Relaxed structures from a DFT study of Ta at the coincidence interface of Mo(110) with Ru(0001)

They can include metastable forms and reference structures, such as a clean host or a free molecule. Learned potentials proposed many of the starting structures, and made any amorphous part.

A periodic cell (Mo89Ru64Ta), relaxed in r2SCAN with the first 31 atoms held:
154
Lattice="-5.4571 -7.7175 0 11.8238 -2.5725 0 -0.0549 -0.0776 21.9907" pbc="T T T"
Ru -0.762 -8.306 18.39
Ru -5.352 -7.652 18.4
Ru 6.519 -7.525 18.443
Ru 1.784 -7.045 18.424
Ru 4.373 -6.079 18.427
Ru -0.421 -5.485 18.424
Ru 6.842 -4.699 18.4
Ru 9.372 -3.754 18.443
Ru 4.514 -3.25 18.439
Ru -0.374 -2.723 18.427
Ru 2.247 -1.646 18.439
Ru 4.053 -8.742 18.524
Ru -2.884 -6.584 18.488
Ru 9.046 -6.485 18.524
Ru 7.026 -2.016 18.488
Ru 2.083 -4.283 18.559
Mo -3.232 -7.916 20.695
Mo 2.267 -7.928 20.73
Mo 4.991 -7.882 20.741
Mo 7.729 -7.918 20.704
Mo -0.415 -7.815 20.73
Mo 1.317 -5.367 20.724
Mo 6.768 -5.431 20.709
Mo -1.415 -5.324 20.73
Mo 4.039 -5.251 20.724
Mo 9.545 -5.314 20.741
Mo 0.518 -2.761 20.724
Mo 5.887 -2.788 20.695
Mo 11.262 -2.821 20.709
Mo 3.181 -2.73 20.727
Mo 8.598 -2.744 20.704
Mo 1.397 -9.112 0.946
Mo 6.849 -9.12 0.947
Mo -2.245 -6.537 0.946
Mo 5.038 -3.962 0.949
Mo 7.755 -3.973 0.949
Mo 4.132 -1.382 0.947
Mo 4.122 -9.119 0.955
Mo 0.492 -6.531 0.976
Mo 3.212 -6.531 0.961
Mo 5.942 -6.545 0.962
Mo 8.667 -6.543 0.954
Mo -0.415 -3.965 0.962
Mo 2.31 -3.958 0.966
Mo 10.487 -3.97 0.961
Mo 1.398 -1.386 0.95
Mo -3.147 -7.82 3.177
Mo -0.419 -7.815 3.177
Mo 2.31 -7.82 3.176
Mo 5.035 -7.821 3.177
Mo 7.765 -7.823 3.177
Mo -1.331 -5.244 3.178
Mo 1.401 -5.244 3.183
Mo 4.13 -5.243 3.178
Mo 6.852 -5.25 3.169
Mo 9.585 -5.249 3.179
Mo 0.492 -2.67 3.18
Mo 3.219 -2.669 3.179
Mo 5.944 -2.673 3.178
Mo 8.671 -2.677 3.174
Mo 11.402 -2.679 3.172
Mo 1.4 -9.099 5.398
Mo 4.13 -9.101 5.396
Mo 6.86 -9.104 5.4
Mo -2.235 -6.526 5.405
Mo 0.495 -6.525 5.402
Mo 3.221 -6.523 5.407
Mo 5.947 -6.53 5.402
Mo 8.674 -6.526 5.396
Mo -0.414 -3.952 5.406
Mo 2.315 -3.952 5.41
Mo 5.04 -3.955 5.402
Mo 7.764 -3.956 5.399
Mo 10.493 -3.957 5.403
Mo 1.401 -1.382 5.408
Mo 4.132 -1.378 5.412
Mo -3.141 -7.809 7.636
Mo -0.41 -7.806 7.609
Mo 2.323 -7.809 7.62
Mo 5.039 -7.812 7.612
Mo 7.772 -7.815 7.618
Mo -1.328 -5.235 7.62
Mo 1.405 -5.225 7.631
Mo 4.138 -5.237 7.633
Mo 6.854 -5.245 7.622
Mo 9.588 -5.241 7.62
Mo 3.233 -2.655 7.636
Mo 5.95 -2.664 7.635
Mo 8.666 -2.659 7.613
Mo 11.401 -2.663 7.621
Mo 0.5 -2.649 7.631
Mo 6.864 -9.114 9.834
Mo 0.492 -6.579 9.821
Mo 5.972 -6.625 9.846
Mo 7.743 -3.964 9.836
Mo 10.382 -3.905 9.843
Mo 1.424 -9.146 9.861
Mo 4.134 -9.05 9.853
Mo -2.283 -6.512 9.863
Mo 3.232 -6.46 9.867
Mo 8.685 -6.497 9.857
Mo 5.019 -3.965 9.878
Ta -0.357 -3.902 9.911
Mo 2.357 -3.946 9.882
Mo 1.413 -1.393 9.886
Mo 4.199 -1.283 9.851
Ru 8.071 -7.764 12.031
Ru 1.158 -5.596 12.039
Ru 8.63 -2.367 12.019
Ru 5.662 -8.889 12.146
Ru 0.813 -8.318 12.15
Ru -3.884 -7.835 12.109
Ru -1.29 -6.826 12.14
Ru 3.643 -4.594 12.144
Ru 6.172 -3.37 12.108
Ru 1.287 -2.929 12.145
Ru 3.739 -1.938 12.146
Ru 3.37 -7.358 12.159
Ru 5.853 -6.013 12.19
Ru 8.377 -5.013 12.154
Ru -1.274 -4.107 12.208
Ru -0.789 -1.337 12.178
Ru -0.74 -8.276 14.23
Ru 6.554 -7.553 14.242
Ru 1.792 -7.074 14.233
Ru -2.938 -6.589 14.244
Ru -0.445 -5.5 14.242
Ru 9.341 -3.726 14.239
Ru 7.043 -2.07 14.241
Ru 6.373 -10.274 14.252
Ru 4.066 -8.749 14.28
Ru 9.027 -6.47 14.299
Ru 4.29 -6.01 14.26
Ru 6.833 -4.803 14.257
Ru 2.05 -4.341 14.272
Ru 4.544 -3.28 14.253
Ru -0.27 -2.781 14.269
Ru 2.207 -1.627 14.254
Ru 5.645 -8.844 16.341
Ru 0.869 -8.364 16.33
Ru -3.833 -7.883 16.302
Ru 8.133 -7.761 16.322
Ru 3.367 -7.293 16.35
Ru -1.361 -6.79 16.331
Ru 5.912 -6.094 16.341
Ru 1.145 -5.615 16.3
Ru 8.42 -5.012 16.343
Ru 3.625 -4.564 16.339
Ru 6.118 -3.342 16.301
Ru 1.307 -2.926 16.341
Ru 8.612 -2.306 16.318
Ru 3.806 -1.845 16.308
Ru -0.903 -1.277 16.34
Ru -1.183 -4.076 16.351

A periodic cell (Mo89Ru64Ta), relaxed in r2SCAN with the first 31 atoms held:
154
Lattice="-5.4571 -7.7175 0 11.8238 -2.5725 0 -0.0549 -0.0776 21.9907" pbc="T T T"
Ru -0.762 -8.306 18.39
Ru -5.352 -7.652 18.4
Ru 6.519 -7.525 18.443
Ru 1.784 -7.045 18.424
Ru 4.373 -6.079 18.427
Ru -0.421 -5.485 18.424
Ru 6.842 -4.699 18.4
Ru 9.372 -3.754 18.443
Ru 4.514 -3.25 18.439
Ru -0.374 -2.723 18.427
Ru 2.247 -1.646 18.439
Ru 4.053 -8.742 18.524
Ru -2.884 -6.584 18.488
Ru 9.046 -6.485 18.524
Ru 7.026 -2.016 18.488
Ru 2.083 -4.283 18.559
Mo -3.232 -7.916 20.695
Mo 2.267 -7.928 20.73
Mo 4.991 -7.882 20.741
Mo 7.729 -7.918 20.704
Mo -0.415 -7.815 20.73
Mo 1.317 -5.367 20.724
Mo 6.768 -5.431 20.709
Mo -1.415 -5.324 20.73
Mo 4.039 -5.251 20.724
Mo 9.545 -5.314 20.741
Mo 0.518 -2.761 20.724
Mo 5.887 -2.788 20.695
Mo 11.262 -2.821 20.709
Mo 3.181 -2.73 20.727
Mo 8.598 -2.744 20.704
Mo 1.395 -9.12 0.945
Mo -2.249 -6.544 0.944
Mo 5.036 -3.97 0.949
Mo 7.751 -3.98 0.947
Mo 1.394 -1.393 0.949
Mo 4.129 -1.39 0.948
Mo 4.118 -9.126 0.954
Mo 6.846 -9.128 0.95
Mo 5.938 -6.552 0.961
Mo 8.663 -6.551 0.955
Mo 0.489 -6.538 0.977
Mo 3.209 -6.538 0.961
Mo -0.418 -3.973 0.959
Mo 2.306 -3.965 0.967
Mo 10.483 -3.978 0.962
Mo -3.154 -7.836 3.18
Mo -0.425 -7.83 3.174
Mo 2.303 -7.835 3.177
Mo 5.027 -7.835 3.179
Mo 7.757 -7.838 3.176
Mo -1.34 -5.259 3.178
Mo 1.394 -5.258 3.182
Mo 4.123 -5.258 3.178
Mo 6.847 -5.266 3.173
Mo 9.578 -5.263 3.175
Mo 0.484 -2.684 3.181
Mo 3.215 -2.684 3.176
Mo 5.938 -2.688 3.178
Mo 8.666 -2.692 3.177
Mo 11.393 -2.692 3.172
Mo 1.391 -9.122 5.398
Mo 4.118 -9.121 5.398
Mo 6.846 -9.126 5.399
Mo -2.245 -6.552 5.399
Mo 5.932 -6.551 5.402
Mo 8.665 -6.553 5.403
Mo 0.482 -6.546 5.4
Mo 3.212 -6.545 5.408
Mo -0.425 -3.973 5.407
Mo 2.305 -3.971 5.408
Mo 5.031 -3.977 5.402
Mo 7.754 -3.979 5.4
Mo 10.484 -3.98 5.41
Mo 1.393 -1.403 5.402
Mo 4.123 -1.401 5.411
Mo -3.161 -7.835 7.638
Mo -0.419 -7.834 7.603
Mo 2.3 -7.832 7.62
Mo 5.028 -7.843 7.623
Mo 7.762 -7.833 7.606
Mo -1.334 -5.257 7.622
Mo 1.397 -5.253 7.625
Mo 4.117 -5.257 7.634
Mo 6.844 -5.272 7.624
Mo 9.573 -5.269 7.614
Mo 0.488 -2.692 7.638
Mo 3.22 -2.685 7.633
Mo 5.939 -2.692 7.635
Mo 8.654 -2.692 7.619
Mo 11.382 -2.708 7.617
Mo 0.457 -6.58 9.82
Mo 5.936 -6.616 9.849
Mo -2.253 -6.543 9.849
Mo 7.735 -3.992 9.84
Mo 10.378 -4.009 9.841
Mo 4.183 -1.314 9.849
Mo 1.407 -9.177 9.858
Ta 6.846 -9.166 9.889
Mo 4.088 -9.08 9.853
Mo 3.202 -6.493 9.868
Mo 8.693 -6.537 9.86
Mo -0.371 -3.953 9.867
Mo 2.3 -3.986 9.888
Mo 5.012 -4 9.874
Mo 1.412 -1.457 9.875
Ru 8.087 -7.762 12.038
Ru 1.156 -5.591 12.035
Ru 8.624 -2.36 12.035
Ru 0.817 -8.303 12.142
Ru -3.847 -7.861 12.126
Ru 3.649 -4.59 12.133
Ru 6.168 -3.365 12.103
Ru 1.273 -2.907 12.136
Ru 5.633 -8.844 12.173
Ru 3.39 -7.347 12.167
Ru -1.291 -6.814 12.155
Ru 5.861 -6.009 12.204
Ru 8.385 -5.008 12.154
Ru -1.249 -4.073 12.157
Ru 3.743 -1.925 12.154
Ru -0.794 -1.28 12.17
Ru -0.73 -8.267 14.233
Ru 1.797 -7.068 14.228
Ru -2.935 -6.582 14.248
Ru -0.448 -5.476 14.228
Ru 9.342 -3.719 14.242
Ru 7.041 -2.063 14.242
Ru 6.383 -10.259 14.258
Ru 4.065 -8.741 14.295
Ru 6.565 -7.54 14.254
Ru 9.04 -6.468 14.286
Ru 4.293 -5.995 14.265
Ru 6.837 -4.791 14.259
Ru 2.048 -4.331 14.266
Ru 4.545 -3.273 14.252
Ru -0.275 -2.765 14.252
Ru 2.211 -1.624 14.257
Ru 5.648 -8.838 16.344
Ru 0.871 -8.359 16.331
Ru -3.828 -7.88 16.306
Ru 8.142 -7.753 16.325
Ru -1.357 -6.782 16.328
Ru 5.915 -6.087 16.342
Ru 1.143 -5.61 16.293
Ru 8.425 -5.012 16.342
Ru 3.623 -4.558 16.339
Ru -1.178 -4.07 16.349
Ru 10.925 -3.842 16.337
Ru 6.118 -3.337 16.302
Ru 1.305 -2.92 16.336
Ru 8.611 -2.303 16.322
Ru 3.808 -1.841 16.309
Ru 3.366 -7.286 16.351

A slab (Mo89Ru64Ta), relaxed in r2SCAN with the first 31 atoms held:
154
Lattice="-5.4571 -7.7175 0 11.8238 -2.5725 0 0 0 32.57" pbc="T T F"
Ru -0.761 -8.306 12.695
Ru -5.352 -7.652 12.705
Ru 6.519 -7.525 12.748
Ru 1.785 -7.045 12.729
Ru 4.373 -6.079 12.733
Ru -0.421 -5.485 12.729
Ru 6.843 -4.699 12.705
Ru 9.372 -3.754 12.748
Ru 4.515 -3.25 12.744
Ru -0.373 -2.723 12.733
Ru 2.247 -1.647 12.744
Ru 4.053 -8.742 12.829
Ru -2.884 -6.584 12.793
Ru 9.047 -6.485 12.829
Ru 7.027 -2.016 12.793
Ru 2.083 -4.283 12.865
Mo -3.232 -7.916 15
Mo 2.268 -7.928 15.035
Mo 4.991 -7.882 15.046
Mo 7.729 -7.918 15.009
Mo -0.414 -7.815 15.035
Mo 1.317 -5.367 15.029
Mo 6.769 -5.432 15.014
Mo -1.415 -5.324 15.035
Mo 4.04 -5.251 15.029
Mo 9.545 -5.314 15.046
Mo 0.519 -2.761 15.029
Mo 5.887 -2.788 15
Mo 11.263 -2.821 15.014
Mo 3.182 -2.73 15.032
Mo 8.598 -2.745 15.009
Ru 5.663 -8.872 6.51
Ru 0.883 -8.382 6.509
Ru -3.888 -7.896 6.503
Ru 8.157 -7.739 6.501
Ru 3.388 -7.262 6.51
Ru -1.378 -6.782 6.51
Ru 5.892 -6.131 6.517
Ru 1.119 -5.647 6.506
Ru 8.392 -5.009 6.511
Ru 3.622 -4.539 6.5
Ru -1.158 -4.049 6.51
Ru 10.896 -3.88 6.517
Ru 6.125 -3.402 6.503
Ru 1.332 -2.921 6.5
Ru 8.626 -2.281 6.501
Ru 3.842 -1.798 6.5
Ru 4.069 -8.707 8.544
Ru -0.704 -8.227 8.518
Ru 6.581 -7.569 8.536
Ru 1.802 -7.082 8.524
Ru -2.963 -6.594 8.53
Ru 4.302 -5.974 8.529
Ru -0.46 -5.482 8.524
Ru 6.815 -4.826 8.519
Ru 2.04 -4.347 8.531
Ru -2.748 -3.888 8.544
Ru 9.313 -3.712 8.536
Ru 4.531 -3.246 8.519
Ru -0.248 -2.756 8.528
Ru 7.045 -2.095 8.53
Ru 2.247 -1.632 8.518
Ru -0.004 -0.004 8.519
Ru 5.651 -8.851 10.637
Ru 0.877 -8.367 10.634
Ru -3.838 -7.895 10.604
Ru 8.15 -7.75 10.629
Ru 3.374 -7.274 10.642
Ru -1.364 -6.781 10.634
Ru 5.911 -6.1 10.631
Ru 1.142 -5.616 10.607
Ru 8.412 -5.015 10.637
Ru 3.626 -4.55 10.639
Ru -1.166 -4.063 10.642
Ru 6.111 -3.354 10.604
Ru 1.317 -2.92 10.639
Ru 8.619 -2.291 10.628
Ru 3.819 -1.828 10.597
Ru -0.904 -1.281 10.632
Mo 6.793 -9.203 17.246
Mo -2.302 -6.62 17.243
Mo 7.699 -4.056 17.245
Mo 4.982 -4.045 17.247
Mo 1.341 -1.47 17.246
Mo 4.075 -1.465 17.246
Mo 6.799 -1.479 17.243
Mo 4.067 -9.2 17.253
Mo 0.435 -6.617 17.274
Mo 3.157 -6.614 17.258
Mo 5.886 -6.626 17.256
Mo 8.61 -6.625 17.253
Mo 10.432 -4.053 17.256
Mo -0.472 -4.048 17.259
Mo 2.252 -4.042 17.262
Mo -3.208 -7.907 19.477
Mo -0.475 -7.906 19.467
Mo 2.254 -7.912 19.473
Mo 4.978 -7.907 19.474
Mo 7.703 -7.909 19.47
Mo -1.393 -5.333 19.469
Mo 1.342 -5.338 19.479
Mo 4.069 -5.332 19.471
Mo 6.793 -5.338 19.468
Mo 9.523 -5.333 19.473
Mo 0.432 -2.761 19.476
Mo 3.162 -2.758 19.474
Mo 5.888 -2.763 19.474
Mo 8.613 -2.765 19.471
Mo 11.341 -2.766 19.47
Mo 4.07 -9.194 21.706
Mo 6.793 -9.194 21.705
Mo -2.302 -6.631 21.687
Mo 0.435 -6.624 21.699
Mo 3.163 -6.624 21.706
Mo 5.882 -6.619 21.701
Mo 8.61 -6.617 21.7
Mo -0.474 -4.041 21.691
Mo 2.254 -4.048 21.704
Mo 4.98 -4.049 21.704
Mo 7.704 -4.046 21.704
Mo 10.435 -4.047 21.702
Mo 1.339 -1.474 21.704
Mo 4.069 -1.48 21.706
Mo 6.798 -1.479 21.701
Mo -0.474 -7.926 23.949
Mo 7.688 -7.908 23.947
Ta -1.389 -5.335 23.939
Mo 1.359 -5.333 23.95
Mo 9.519 -5.319 23.949
Mo 3.159 -2.762 23.948
Mo 8.616 -2.764 23.949
Mo -3.208 -7.909 23.951
Mo 2.252 -7.909 23.95
Mo 4.98 -7.909 23.952
Mo 4.067 -5.335 23.952
Mo 6.795 -5.334 23.951
Mo 0.431 -2.761 23.952
Mo 5.888 -2.76 23.951
Mo 11.345 -2.763 23.95
Mo 1.346 -9.196 26.078
Mo 4.069 -9.192 26.076
Mo 6.798 -9.195 26.076
Mo -2.309 -6.635 26.104
Mo 0.428 -6.621 26.076
Mo 3.165 -6.624 26.078
Mo 5.884 -6.618 26.08
Mo 8.62 -6.62 26.076
Mo -0.468 -4.033 26.104
Mo 2.246 -4.048 26.078
Mo 4.977 -4.048 26.074
Mo 7.702 -4.047 26.078
Mo 10.438 -4.05 26.075
Mo 1.341 -1.477 26.077
Mo 4.065 -1.474 26.075

A slab (Mo89Ru64Ta), relaxed in r2SCAN with the first 31 atoms held:
154
Lattice="-5.4571 -7.7175 0 11.8238 -2.5725 0 0 0 32.57" pbc="T T F"
Ru -0.761 -8.306 12.695
Ru -5.352 -7.652 12.705
Ru 6.519 -7.525 12.748
Ru 1.785 -7.045 12.729
Ru 4.373 -6.079 12.733
Ru -0.421 -5.485 12.729
Ru 6.843 -4.699 12.705
Ru 9.372 -3.754 12.748
Ru 4.515 -3.25 12.744
Ru -0.373 -2.723 12.733
Ru 2.247 -1.647 12.744
Ru 4.053 -8.742 12.829
Ru -2.884 -6.584 12.793
Ru 9.047 -6.485 12.829
Ru 7.027 -2.016 12.793
Ru 2.083 -4.283 12.865
Mo -3.232 -7.916 15
Mo 2.268 -7.928 15.035
Mo 4.991 -7.882 15.046
Mo 7.729 -7.918 15.009
Mo -0.414 -7.815 15.035
Mo 1.317 -5.367 15.029
Mo 6.769 -5.432 15.014
Mo -1.415 -5.324 15.035
Mo 4.04 -5.251 15.029
Mo 9.545 -5.314 15.046
Mo 0.519 -2.761 15.029
Mo 5.887 -2.788 15
Mo 11.263 -2.821 15.014
Mo 3.182 -2.73 15.032
Mo 8.598 -2.745 15.009
Ru 5.663 -8.871 6.51
Ru 0.883 -8.382 6.509
Ru -3.888 -7.896 6.503
Ru 8.157 -7.739 6.501
Ru 3.387 -7.262 6.51
Ru -1.378 -6.782 6.509
Ru 5.892 -6.131 6.517
Ru 1.119 -5.647 6.506
Ru 8.392 -5.009 6.511
Ru 3.622 -4.539 6.5
Ru -1.158 -4.049 6.51
Ru 10.896 -3.88 6.517
Ru 6.125 -3.402 6.503
Ru 1.332 -2.921 6.5
Ru 8.626 -2.281 6.501
Ru 3.842 -1.798 6.5
Ru 4.069 -8.707 8.544
Ru -0.704 -8.227 8.517
Ru 6.581 -7.569 8.536
Ru 1.802 -7.082 8.524
Ru -2.963 -6.594 8.53
Ru 4.302 -5.974 8.529
Ru -0.46 -5.482 8.524
Ru 6.815 -4.826 8.519
Ru 2.04 -4.347 8.531
Ru -2.748 -3.888 8.544
Ru 9.312 -3.711 8.536
Ru 4.531 -3.246 8.519
Ru -0.248 -2.756 8.528
Ru 7.045 -2.095 8.53
Ru 2.246 -1.632 8.518
Ru -0.004 -0.004 8.519
Ru 5.651 -8.851 10.637
Ru 0.877 -8.367 10.634
Ru -3.839 -7.895 10.604
Ru 8.15 -7.75 10.628
Ru 3.374 -7.274 10.642
Ru -1.365 -6.781 10.634
Ru 5.911 -6.1 10.632
Ru 1.142 -5.616 10.608
Ru 8.412 -5.015 10.636
Ru 3.626 -4.55 10.639
Ru -1.166 -4.063 10.642
Ru 6.11 -3.354 10.604
Ru 1.317 -2.92 10.639
Ru 8.619 -2.291 10.628
Ru 3.819 -1.828 10.597
Ru -0.905 -1.281 10.631
Mo 6.792 -9.203 17.245
Mo -2.302 -6.62 17.243
Mo 7.7 -4.057 17.245
Mo 4.982 -4.046 17.247
Mo 1.341 -1.47 17.249
Mo 4.075 -1.465 17.245
Mo 6.798 -1.479 17.244
Mo 4.066 -9.2 17.252
Mo 0.435 -6.617 17.273
Mo 3.156 -6.613 17.258
Mo 5.887 -6.627 17.256
Mo 8.61 -6.625 17.251
Mo 10.431 -4.052 17.255
Mo -0.472 -4.048 17.259
Mo 2.252 -4.042 17.261
Mo -3.209 -7.909 19.475
Mo -0.48 -7.904 19.47
Mo 2.253 -7.911 19.472
Mo 4.977 -7.908 19.473
Mo 7.707 -7.913 19.473
Mo -1.394 -5.333 19.469
Mo 1.338 -5.334 19.482
Mo 4.07 -5.332 19.47
Mo 6.794 -5.339 19.467
Mo 9.527 -5.335 19.476
Mo 0.433 -2.76 19.473
Mo 3.162 -2.759 19.473
Mo 5.887 -2.763 19.473
Mo 8.613 -2.764 19.469
Mo 11.341 -2.766 19.469
Mo 1.337 -9.194 21.697
Mo 4.071 -9.195 21.703
Mo 6.794 -9.192 21.702
Mo -2.298 -6.624 21.708
Mo 0.428 -6.62 21.7
Mo 3.159 -6.621 21.703
Mo 5.886 -6.621 21.698
Mo 8.615 -6.621 21.701
Mo -0.48 -4.048 21.712
Mo 2.252 -4.049 21.701
Mo 4.979 -4.048 21.701
Mo 7.708 -4.048 21.701
Mo 10.434 -4.048 21.7
Mo 1.338 -1.474 21.698
Mo 4.069 -1.478 21.705
Mo -3.207 -7.902 23.938
Mo -0.478 -7.908 23.943
Mo 2.248 -7.907 23.941
Mo 4.976 -7.909 23.94
Mo 7.705 -7.905 23.941
Mo -1.389 -5.335 23.941
Mo 1.341 -5.335 23.943
Mo 4.069 -5.335 23.94
Mo 6.798 -5.335 23.942
Mo 9.522 -5.336 23.943
Mo 0.429 -2.768 23.938
Mo 5.89 -2.763 23.94
Mo 8.614 -2.761 23.938
Mo 3.149 -2.755 23.954
Mo 11.355 -2.769 23.957
Mo 1.345 -9.189 26.064
Mo 4.068 -9.193 26.069
Mo 6.787 -9.164 26.075
Mo -2.307 -6.623 26.071
Mo 0.427 -6.619 26.07
Mo 3.152 -6.623 26.061
Mo 5.895 -6.619 26.062
Mo 8.62 -6.621 26.07
Mo 2.256 -4.078 26.076
Mo 7.702 -4.053 26.064
Mo -0.472 -4.046 26.071
Mo 4.978 -4.048 26.067
Mo 10.404 -4.049 26.073
Mo 4.098 -1.474 26.072
Ta 1.341 -1.477 26.176

A slab (Mo90Ru64Ta), relaxed in r2SCAN with the first 31 atoms held:
155
Lattice="-5.4571 -7.7175 0 11.8238 -2.5725 0 0 0 32.57" pbc="T T F"
Ru -0.761 -8.306 12.695
Ru -5.352 -7.652 12.705
Ru 6.519 -7.525 12.748
Ru 1.785 -7.045 12.729
Ru 4.373 -6.079 12.733
Ru -0.421 -5.485 12.729
Ru 6.843 -4.699 12.705
Ru 9.372 -3.754 12.748
Ru 4.515 -3.25 12.744
Ru -0.373 -2.723 12.733
Ru 2.247 -1.647 12.744
Ru 4.053 -8.742 12.829
Ru -2.884 -6.584 12.793
Ru 9.047 -6.485 12.829
Ru 7.027 -2.016 12.793
Ru 2.083 -4.283 12.865
Mo -3.232 -7.916 15
Mo 2.268 -7.928 15.035
Mo 4.991 -7.882 15.046
Mo 7.729 -7.918 15.009
Mo -0.414 -7.815 15.035
Mo 1.317 -5.367 15.029
Mo 6.769 -5.432 15.014
Mo -1.415 -5.324 15.035
Mo 4.04 -5.251 15.029
Mo 9.545 -5.314 15.046
Mo 0.519 -2.761 15.029
Mo 5.887 -2.788 15
Mo 11.263 -2.821 15.014
Mo 3.182 -2.73 15.032
Mo 8.598 -2.745 15.009
Ta 4.547 -3.234 4.776
Ru 3.546 -4.628 6.433
Ru 6.258 -3.413 6.428
Ru 3.782 -1.686 6.431
Ru 5.658 -8.851 6.506
Ru 0.894 -8.361 6.492
Ru -3.875 -7.891 6.5
Ru 8.151 -7.736 6.504
Ru 3.394 -7.27 6.508
Ru -1.387 -6.783 6.507
Ru 5.908 -6.158 6.501
Ru 1.109 -5.65 6.503
Ru 8.4 -5 6.508
Ru -1.14 -4.044 6.505
Ru 1.302 -2.914 6.487
Ru 8.633 -2.292 6.5
Ru -0.924 -1.313 6.518
Ru 6.357 -10.287 8.515
Ru 4.079 -8.711 8.549
Ru -0.683 -8.225 8.527
Ru 6.584 -7.574 8.535
Ru 1.808 -7.077 8.524
Ru -2.964 -6.592 8.532
Ru 4.322 -5.979 8.542
Ru -0.465 -5.477 8.529
Ru 6.81 -4.842 8.533
Ru 2.025 -4.33 8.545
Ru -2.738 -3.892 8.543
Ru 9.315 -3.711 8.539
Ru 4.532 -3.247 8.526
Ru -0.257 -2.756 8.53
Ru 7.042 -2.077 8.542
Ru 2.226 -1.642 8.539
Ru 5.656 -8.852 10.641
Ru 0.879 -8.367 10.645
Ru -3.841 -7.89 10.603
Ru 8.151 -7.749 10.629
Ru 3.374 -7.273 10.64
Ru -1.366 -6.782 10.631
Ru 5.911 -6.096 10.645
Ru 1.144 -5.617 10.606
Ru 8.414 -5.014 10.635
Ru 3.623 -4.552 10.629
Ru -1.167 -4.061 10.647
Ru 10.919 -3.85 10.633
Ru 6.119 -3.355 10.593
Ru 8.62 -2.29 10.628
Ru 3.819 -1.82 10.586
Ru 1.316 -2.922 10.654
Mo 6.792 -9.205 17.245
Mo -2.302 -6.621 17.242
Mo 7.7 -4.057 17.245
Mo 4.982 -4.047 17.246
Mo 1.342 -1.471 17.247
Mo 4.076 -1.466 17.247
Mo 6.799 -1.48 17.242
Mo 4.067 -9.201 17.253
Mo 0.434 -6.618 17.275
Mo 3.156 -6.615 17.256
Mo 5.887 -6.627 17.256
Mo 8.61 -6.626 17.253
Mo 10.431 -4.054 17.255
Mo -0.471 -4.049 17.258
Mo 2.253 -4.043 17.261
Mo -3.208 -7.91 19.474
Mo -0.478 -7.907 19.468
Mo 2.253 -7.912 19.473
Mo 4.978 -7.909 19.473
Mo 7.706 -7.913 19.47
Mo -1.393 -5.335 19.472
Mo 1.34 -5.337 19.478
Mo 4.07 -5.334 19.471
Mo 6.795 -5.341 19.468
Mo 9.526 -5.336 19.473
Mo 0.433 -2.762 19.472
Mo 3.162 -2.76 19.471
Mo 5.888 -2.765 19.473
Mo 8.613 -2.766 19.469
Mo 11.341 -2.767 19.467
Mo 4.07 -9.197 21.701
Mo 6.797 -9.195 21.701
Mo -2.297 -6.625 21.699
Mo 0.43 -6.623 21.701
Mo 3.159 -6.624 21.704
Mo 5.887 -6.623 21.699
Mo 8.615 -6.623 21.701
Mo -0.479 -4.051 21.703
Mo 2.25 -4.051 21.701
Mo 4.98 -4.051 21.699
Mo 7.708 -4.051 21.701
Mo 10.436 -4.052 21.7
Mo 1.339 -1.476 21.7
Mo 4.068 -1.479 21.704
Mo 6.795 -1.479 21.698
Mo -3.208 -7.909 23.943
Mo -0.479 -7.911 23.943
Mo 2.25 -7.91 23.943
Mo 4.978 -7.912 23.944
Mo 7.707 -7.91 23.941
Mo -1.389 -5.338 23.943
Mo 1.341 -5.336 23.944
Mo 4.068 -5.338 23.944
Mo 6.798 -5.337 23.944
Mo 9.525 -5.338 23.943
Mo 0.43 -2.766 23.944
Mo 3.159 -2.765 23.941
Mo 5.888 -2.765 23.944
Mo 8.616 -2.765 23.941
Mo 11.345 -2.764 23.944
Mo 4.07 -9.196 26.067
Mo 6.796 -9.196 26.066
Mo -2.298 -6.624 26.065
Mo 0.431 -6.624 26.067
Mo 3.159 -6.624 26.064
Mo 5.889 -6.625 26.066
Mo 8.617 -6.623 26.066
Mo -0.479 -4.051 26.065
Mo 2.248 -4.053 26.067
Mo 4.977 -4.051 26.065
Mo 7.708 -4.052 26.065
Mo 10.434 -4.051 26.065
Mo 1.342 -1.48 26.065
Mo 4.069 -1.479 26.065
Mo 6.797 -1.479 26.065
